Relaxed surfaces of Bi2W4SeS7Cl6 (P3)

Miller indices refer to the conventional cell with roughly a = 6.5 Å, c = 13.7 Å. A slab's termination, or an adsorbate's site, needn't be the most stable one. Unless it was free, the lattice is the bulk crystal's, which may come from another functional.

A (0001) slab (2 Bi, 6 Cl, 7 S, 1 Se and 4 W atoms), relaxed in r2SCAN with the first 7 atoms held:
20
Lattice="6.4702 0 0 -3.2351 5.6034 0 0 0 24.7472" pbc="T T F"
S -0.001 1.867 10.455
S -1.618 4.671 10.455
S 1.619 4.669 10.455
Se 3.235 1.868 10.623
Cl 4.326 0 14.114
Cl 1.072 1.857 14.114
Cl -2.163 3.746 14.114
S 0 1.866 7.369
S 3.235 1.868 7.403
S -1.619 4.671 7.369
S 1.619 4.67 7.369
W 0 0 8.914
W -1.604 2.81 8.918
W 1.604 2.809 8.918
W 0 5.588 8.918
Bi 3.235 1.868 15.747
Bi 0 3.736 15.745
Cl -1.07 1.855 17.374
Cl 2.163 3.749 17.374
Cl -1.093 5.602 17.374

A (0001) slab (2 Bi, 6 Cl, 7 S, 1 Se and 4 W atoms), relaxed in r2SCAN with the first 7 atoms held:
20
Lattice="6.4702 0 0 -3.2351 5.6034 0 0 0 24.8791" pbc="T T F"
Cl 2.145 0.001 10.633
Cl 5.397 1.857 10.633
Cl 2.163 3.745 10.633
S 0.002 1.866 14.256
S 3.235 1.868 14.287
S -1.62 4.669 14.256
S 1.618 4.672 14.256
Cl 1.069 1.855 7.375
Cl -2.163 3.75 7.375
Cl 1.094 5.602 7.375
Bi 3.235 1.868 9.003
Bi 0 3.736 9.001
W 0 0 15.801
W -1.604 2.809 15.803
W 1.605 2.81 15.803
W -0.001 5.588 15.803
S 0.001 1.867 17.341
S -1.618 4.669 17.341
S 1.618 4.67 17.341
Se 3.235 1.868 17.507
